Relaxed structures: P3121 Te(10-10) on Pm-3m BaSnO3(100)

4 cells of Te(10-10) on 6 of BaSnO3(100), with [0001] along [011]; the film is strained by −2.0% and −2.1% in the plane and +3.1% along its normal. The learned potential PET-MAD placed the film on the substrate, for up to three pairs of terminations. DFT then relaxed up to 6 Å on each side of the interface, with the rest of the substrate held and the rest of the film rigid, and the same atoms of each slab alone.

The interface (Ba30O90Sn30Te72), relaxed in r2SCAN+rVV10:
222
Lattice="4.1233 4.1233 0 -12.3698 12.3698 0 0 0 57.6" pbc="T T F"
O 2.059 2.06 7.13
O -2.065 6.183 7.13
O 2.059 6.183 7.13
O -6.188 10.307 7.13
O -2.065 10.307 7.13
O -6.188 14.43 7.13
Ba -4.122 4.122 7.254
Ba 0.001 4.122 7.254
Ba -8.245 8.245 7.254
Ba -4.122 8.245 7.254
Ba -12.368 12.369 7.254
Ba -8.245 12.369 7.254
O 0 2.06 9.19
Sn 2.061 2.059 9.169
O -2.061 4.122 9.191
O 2.062 4.122 9.191
O -4.123 6.183 9.19
Sn -2.063 6.183 9.169
O 0 6.183 9.19
Sn 2.061 6.183 9.169
O -6.184 8.245 9.191
O -2.061 8.245 9.191
O -8.246 10.306 9.19
Sn -6.186 10.306 9.169
O -4.123 10.306 9.19
Sn -2.063 10.306 9.169
O -10.308 12.368 9.191
O -6.184 12.368 9.191
O -8.246 14.43 9.19
Sn -6.186 14.429 9.169
O -2.063 2.062 11.24
O 2.061 2.062 11.24
O -6.186 6.185 11.24
O -2.063 6.185 11.24
O -10.309 10.309 11.24
O -6.186 10.309 11.24
Ba -0.003 4.12 11.269
Ba 4.121 4.12 11.269
Ba -4.126 8.244 11.269
Ba -0.002 8.244 11.269
Ba -8.249 12.367 11.269
Ba -4.126 12.367 11.269
Sn -2.062 2.062 13.303
O 0 2.062 13.303
Sn 2.062 2.062 13.303
O -2.062 4.123 13.303
O 2.062 4.123 13.303
Sn -6.185 6.185 13.303
O -4.123 6.185 13.303
Sn -2.062 6.185 13.303
O 0 6.185 13.303
O -6.185 8.246 13.303
O -2.062 8.246 13.303
Sn -10.308 10.308 13.303
O -8.246 10.308 13.303
Sn -6.185 10.308 13.303
O -4.123 10.308 13.303
O -10.308 12.37 13.303
O -6.185 12.37 13.303
O -8.246 14.431 13.303
Ba 0 0 15.365
O -2.062 2.062 15.365
O 2.062 2.062 15.365
Ba -4.123 4.123 15.365
Ba 0 4.123 15.365
O -6.185 6.185 15.365
O -2.062 6.185 15.365
Ba -8.246 8.246 15.365
Ba -4.123 8.246 15.365
O -10.308 10.308 15.365
O -6.185 10.308 15.365
Ba -8.246 12.37 15.365
Sn -2.062 2.062 17.426
O 0 2.062 17.426
Sn 2.062 2.062 17.426
O -2.062 4.123 17.426
O 2.062 4.123 17.426
Sn -6.185 6.185 17.426
O -4.123 6.185 17.426
Sn -2.062 6.185 17.426
O 0 6.185 17.426
O -6.185 8.246 17.426
O -2.062 8.246 17.426
Sn -10.308 10.308 17.426
O -8.246 10.308 17.426
Sn -6.185 10.308 17.426
O -4.123 10.308 17.426
O -10.308 12.37 17.426
O -6.185 12.37 17.426
O -8.246 14.431 17.426
Ba 0 0 19.488
O -2.062 2.062 19.488
O 2.062 2.062 19.488
Ba -4.123 4.123 19.488
Ba 0 4.123 19.488
O -6.185 6.185 19.488
O -2.062 6.185 19.488
Ba -8.246 8.246 19.488
Ba -4.123 8.246 19.488
O -10.308 10.308 19.488
O -6.185 10.308 19.488
Ba -8.246 12.37 19.488
O -0.001 2.054 21.525
Sn 2.059 2.064 21.529
O 2.051 4.122 21.519
O -4.13 6.19 21.548
Sn 2.063 6.178 21.547
Sn -10.313 10.316 21.535
O -8.249 10.303 21.53
Sn -6.189 10.318 21.533
O -10.296 12.367 21.539
O -6.176 12.378 21.521
O -8.243 14.431 21.536
O -2.072 4.123 21.558
Sn -6.181 6.185 21.551
Sn -2.067 6.179 21.562
O -0.01 6.195 21.571
O -6.173 8.248 21.582
O -2.076 8.249 21.563
O -4.118 10.309 21.58
Ba 0.011 4.101 23.635
Ba 4.119 4.122 23.623
O -6.143 6.157 23.644
O 2.082 6.16 23.597
Ba -4.106 8.246 23.63
Ba 0.013 8.207 23.645
Ba -8.284 8.297 23.581
O -6.228 10.373 23.572
Ba -8.265 12.402 23.625
O -10.293 14.43 23.563
O -6.177 14.409 23.61
O -2.136 6.212 23.65
O -6.178 8.344 25.547
O 0.024 2.05 25.593
Sn 2.047 2.058 25.592
O -2.098 4.055 25.592
O 2.088 4.081 25.558
O 0.027 6.127 25.591
Sn 2.102 6.13 25.65
Sn -6.301 6.359 25.643
Sn -10.293 10.336 25.647
O -4.173 10.315 25.552
Sn -6.225 10.37 25.582
O -10.316 12.391 25.556
O -8.266 14.404 25.648
Sn -2.005 6.061 25.705
O -8.244 10.331 25.664
O -6.139 12.391 25.664
O -4.131 6.128 25.839
O -1.932 8.182 25.754
Te -0.878 8.863 27.521
Te -4.312 12.191 28.29
Te -7.363 15.133 28.257
Te 1.66 5.866 28.557
Te -1.807 6.4 28.817
Te 1.764 3.059 29.229
Te -4.544 9.485 29.16
Te -7.457 12.453 29.255
Te -4.294 6.289 30.028
Te -10.107 12.39 30.31
Te -0.818 3.055 30.368
Te -7.113 9.37 30.381
Te 3.355 4.308 32.198
Te 0.25 7.439 32.19
Te -2.853 10.497 32.204
Te -5.932 13.603 32.188
Te 0.098 4.771 33.244
Te -2.994 7.864 33.244
Te -6.087 10.956 33.244
Te -9.179 14.049 33.244
Te 0.567 1.552 34.296
Te -2.525 4.644 34.296
Te -5.618 7.737 34.296
Te -8.71 10.829 34.296
Te 1.768 5.862 36.183
Te -1.325 8.954 36.183
Te -4.417 12.047 36.183
Te -7.51 15.139 36.183
Te 1.644 3.225 37.23
Te -1.448 6.318 37.23
Te -4.54 9.41 37.23
Te -7.633 12.503 37.23
Te -0.979 3.098 38.282
Te -4.072 6.191 38.282
Te -7.164 9.283 38.282
Te -10.256 12.375 38.282
Te 3.314 4.316 40.17
Te 0.221 7.408 40.17
Te -2.871 10.5 40.17
Te -5.964 13.593 40.17
Te 0.098 4.771 41.217
Te -2.994 7.864 41.217
Te -6.087 10.956 41.217
Te -9.179 14.049 41.217
Te 0.567 1.552 42.269
Te -2.525 4.644 42.269
Te -5.618 7.737 42.269
Te -8.71 10.829 42.269
Te 1.768 5.862 44.156
Te -1.325 8.954 44.156
Te -4.417 12.047 44.156
Te -7.51 15.139 44.156
Te 1.644 3.225 45.203
Te -1.448 6.318 45.203
Te -4.54 9.41 45.203
Te -7.633 12.503 45.203
Te -0.999 3.063 46.251
Te -4.091 6.156 46.251
Te -7.184 9.248 46.251
Te -10.276 12.341 46.251
Te 3.182 4.152 48.236
Te 0.089 7.244 48.236
Te -3.003 10.337 48.236
Te -6.096 13.429 48.236
Te -0.054 4.617 49.364
Te -3.146 7.709 49.364
Te -6.239 10.802 49.364
Te -9.331 13.894 49.364
Te 0.424 1.324 50.322
Te -2.669 4.417 50.322
Te -5.761 7.509 50.322
Te -8.854 10.601 50.322

The strained slab of P3121 Te(10-10) alone (Te72), relaxed in r2SCAN+rVV10:
72
Lattice="4.1233 4.1233 0 -12.3698 12.3698 0 0 0 35.84" pbc="T T F"
Te 1.733 6.038 6.885
Te -1.36 9.13 6.885
Te -4.452 12.223 6.886
Te -7.544 15.315 6.886
Te 1.551 3.407 7.86
Te -1.541 6.499 7.86
Te -4.634 9.592 7.861
Te -7.726 12.684 7.86
Te -1.087 3.284 8.936
Te -4.18 6.376 8.936
Te -7.273 9.469 8.937
Te -10.365 12.562 8.936
Te 3.111 4.41 10.899
Te 0.019 7.503 10.899
Te -3.074 10.595 10.899
Te -6.167 13.688 10.899
Te -0.147 4.854 11.941
Te -3.24 7.947 11.941
Te -6.332 11.039 11.941
Te -9.424 14.132 11.941
Te 0.322 1.635 12.993
Te -2.771 4.727 12.993
Te -5.863 7.819 12.993
Te -8.956 10.912 12.993
Te 1.522 5.944 14.88
Te -1.57 9.037 14.88
Te -4.663 12.129 14.88
Te -7.755 15.222 14.88
Te 1.399 3.308 15.927
Te -1.693 6.4 15.927
Te -4.786 9.493 15.927
Te -7.878 12.585 15.927
Te -1.224 3.181 16.979
Te -4.317 6.273 16.979
Te -7.409 9.366 16.979
Te -10.502 12.458 16.979
Te 3.069 4.398 18.867
Te -0.024 7.491 18.867
Te -3.116 10.583 18.867
Te -6.209 13.676 18.867
Te -0.147 4.854 19.914
Te -3.24 7.947 19.914
Te -6.332 11.039 19.914
Te -9.424 14.132 19.914
Te 0.322 1.635 20.965
Te -2.771 4.727 20.965
Te -5.863 7.819 20.965
Te -8.956 10.912 20.965
Te 1.522 5.944 22.853
Te -1.57 9.037 22.853
Te -4.663 12.129 22.853
Te -7.755 15.222 22.853
Te 1.399 3.308 23.9
Te -1.693 6.4 23.9
Te -4.786 9.493 23.9
Te -7.878 12.585 23.9
Te -1.244 3.146 24.948
Te -4.337 6.238 24.948
Te -7.429 9.331 24.948
Te -10.522 12.423 24.948
Te 2.936 4.234 26.933
Te -0.156 7.327 26.933
Te -3.249 10.419 26.933
Te -6.341 13.512 26.933
Te -0.299 4.7 28.061
Te -3.392 7.792 28.061
Te -6.484 10.884 28.061
Te -9.576 13.977 28.061
Te 0.178 1.407 29.019
Te -2.914 4.499 29.019
Te -6.006 7.592 29.019
Te -9.099 10.684 29.019

The interface (Ba30O90Sn30Te72), relaxed in r2SCAN+rVV10:
222
Lattice="4.1233 4.1233 0 -12.3698 12.3698 0 0 0 57.6" pbc="T T F"
O -0.001 2.059 7.005
Sn 2.06 2.06 7.023
O -2.059 4.122 7.005
O 2.064 4.122 7.005
O -4.124 6.182 7.005
Sn -2.063 6.184 7.023
O -0.001 6.182 7.005
Sn 2.06 6.184 7.023
O -6.182 8.245 7.005
O -2.059 8.245 7.005
O -8.248 10.306 7.005
Sn -6.187 10.307 7.023
O -4.124 10.306 7.005
Sn -2.063 10.307 7.023
O -10.306 12.368 7.005
O -6.182 12.368 7.005
O -8.248 14.429 7.005
Sn -6.187 14.43 7.023
O 2.062 2.061 9.049
Ba -0.002 4.12 8.996
Ba 4.122 4.12 8.996
O -2.062 6.184 9.049
O 2.062 6.184 9.049
Ba -4.125 8.243 8.996
Ba -0.002 8.243 8.996
O -6.185 10.307 9.049
O -2.062 10.307 9.049
Ba -8.248 12.366 8.996
Ba -4.125 12.366 8.996
O -6.185 14.43 9.049
O 0.001 2.061 11.105
Sn 2.062 2.06 11.111
O -2.059 4.122 11.106
O 2.064 4.122 11.106
O -4.122 6.184 11.105
Sn -2.061 6.183 11.111
O 0.001 6.184 11.105
Sn 2.062 6.183 11.111
O -6.183 8.245 11.106
O -2.059 8.245 11.106
O -8.246 10.308 11.105
Sn -6.184 10.306 11.111
O -4.123 10.308 11.105
Sn -2.061 10.306 11.111
O -10.306 12.368 11.106
O -6.183 12.368 11.106
O -8.246 14.431 11.105
Sn -6.184 14.43 11.111
Ba 0 0 13.166
O -2.062 2.062 13.166
O 2.062 2.062 13.166
Ba -4.123 4.123 13.166
Ba 0 4.123 13.166
O -6.185 6.185 13.166
O -2.062 6.185 13.166
Ba -8.246 8.246 13.166
Ba -4.123 8.246 13.166
O -10.308 10.308 13.166
O -6.185 10.308 13.166
Ba -8.246 12.37 13.166
Sn -2.062 2.062 15.227
O 0 2.062 15.227
Sn 2.062 2.062 15.227
O -2.062 4.123 15.227
O 2.062 4.123 15.227
Sn -6.185 6.185 15.227
O -4.123 6.185 15.227
Sn -2.062 6.185 15.227
O 0 6.185 15.227
O -6.185 8.246 15.227
O -2.062 8.246 15.227
Sn -10.308 10.308 15.227
O -8.246 10.308 15.227
Sn -6.185 10.308 15.227
O -4.123 10.308 15.227
O -10.308 12.37 15.227
O -6.185 12.37 15.227
O -8.246 14.431 15.227
Ba 0 0 17.289
O -2.062 2.062 17.289
O 2.062 2.062 17.289
Ba -4.123 4.123 17.289
Ba 0 4.123 17.289
O -6.185 6.185 17.289
O -2.062 6.185 17.289
Ba -8.246 8.246 17.289
Ba -4.123 8.246 17.289
O -10.308 10.308 17.289
O -6.185 10.308 17.289
Ba -8.246 12.37 17.289
Sn -2.062 2.062 19.351
O 0 2.062 19.351
Sn 2.062 2.062 19.351
O -2.062 4.123 19.351
O 2.062 4.123 19.351
Sn -6.185 6.185 19.351
O -4.123 6.185 19.351
Sn -2.062 6.185 19.351
O 0 6.185 19.351
O -6.185 8.246 19.351
O -2.062 8.246 19.351
Sn -10.308 10.308 19.351
O -8.246 10.308 19.351
Sn -6.185 10.308 19.351
O -4.123 10.308 19.351
O -10.308 12.37 19.351
O -6.185 12.37 19.351
O -8.246 14.431 19.351
Ba 0 4.119 21.386
Ba 4.116 4.124 21.406
O -2.054 6.192 21.398
O 2.05 6.173 21.406
Ba -4.108 8.232 21.389
Ba 0.006 8.237 21.398
Ba -8.243 8.252 21.381
O -6.166 10.318 21.4
O -2.11 10.342 21.425
Ba -8.262 12.386 21.394
O -10.298 14.434 21.403
O -6.16 14.386 21.427
O -0.004 2.046 23.429
O -2.065 4.122 23.424
O -4.124 6.192 23.4
O -2.076 8.244 23.433
Sn -6.172 10.319 23.441
O -10.297 12.363 23.415
Sn 2.053 2.055 23.48
O 2.054 4.114 23.465
Sn -6.176 6.176 23.494
Sn -2.063 6.18 23.468
O -0.007 6.184 23.462
Sn 2.056 6.176 23.479
O -6.18 8.283 23.513
Sn -10.312 10.312 23.502
O -8.206 10.305 23.491
O -6.167 12.342 23.546
O -8.247 14.42 23.456
O -4.147 10.327 23.553
Ba -0.037 4.092 25.372
Ba -4.064 8.16 25.425
Ba -8.176 8.306 25.416
Ba -8.336 12.419 25.431
O -2.04 2.088 25.501
Ba -4.083 4.104 25.457
Ba 4.083 4.137 25.492
O -6.137 6.183 25.497
O -2.115 6.175 25.502
O -10.275 10.339 25.508
O -10.325 14.387 25.508
O -6.279 10.257 25.7
Te -5.762 10.624 27.719
Te -2.096 7.67 28.449
Te -8.593 13.981 28.649
Te 0.955 4.62 28.671
Te -5.872 8.144 29.025
Te -8.687 11.107 29.412
Te -2.414 5.074 29.486
Te 0.711 1.96 29.6
Te -4.326 12.155 30.151
Te -0.965 9.162 30.528
Te -7.13 15.273 30.633
Te -1.955 1.965 30.708
Te 2.231 3.1 32.443
Te -0.88 6.206 32.442
Te -3.957 9.3 32.423
Te -7.031 12.343 32.434
Te -1.009 3.542 33.473
Te -4.102 6.634 33.473
Te -7.194 9.727 33.473
Te -10.287 12.819 33.473
Te 3.583 4.446 34.525
Te 0.491 7.538 34.525
Te -2.602 10.63 34.525
Te -5.694 13.723 34.525
Te 0.66 4.632 36.412
Te -2.432 7.725 36.412
Te -5.525 10.817 36.412
Te -8.617 13.91 36.412
Te 0.537 1.996 37.459
Te -2.555 5.088 37.459
Te -5.648 8.181 37.459
Te -8.74 11.273 37.459
Te 2.037 5.992 38.511
Te -1.056 9.084 38.511
Te -4.148 12.177 38.511
Te -7.241 15.269 38.511
Te 2.207 3.086 40.399
Te -0.886 6.178 40.399
Te -3.978 9.271 40.399
Te -7.071 12.363 40.399
Te -1.009 3.542 41.446
Te -4.102 6.634 41.446
Te -7.194 9.727 41.446
Te -10.287 12.819 41.446
Te 3.583 4.446 42.498
Te 0.491 7.538 42.498
Te -2.602 10.63 42.498
Te -5.694 13.723 42.498
Te 0.66 4.632 44.385
Te -2.432 7.725 44.385
Te -5.525 10.817 44.385
Te -8.617 13.91 44.385
Te 0.537 1.996 45.432
Te -2.555 5.088 45.432
Te -5.648 8.181 45.432
Te -8.74 11.273 45.432
Te 2.017 5.957 46.48
Te -1.075 9.049 46.48
Te -4.168 12.142 46.48
Te -7.26 15.234 46.48
Te 2.074 2.922 48.465
Te -1.018 6.015 48.465
Te -4.111 9.107 48.465
Te -7.203 12.2 48.465
Te -1.161 3.387 49.593
Te -4.254 6.48 49.593
Te -7.346 9.572 49.593
Te -10.439 12.665 49.593
Te 3.44 4.218 50.551
Te 0.347 7.31 50.551
Te -2.745 10.403 50.551
Te -5.838 13.495 50.551
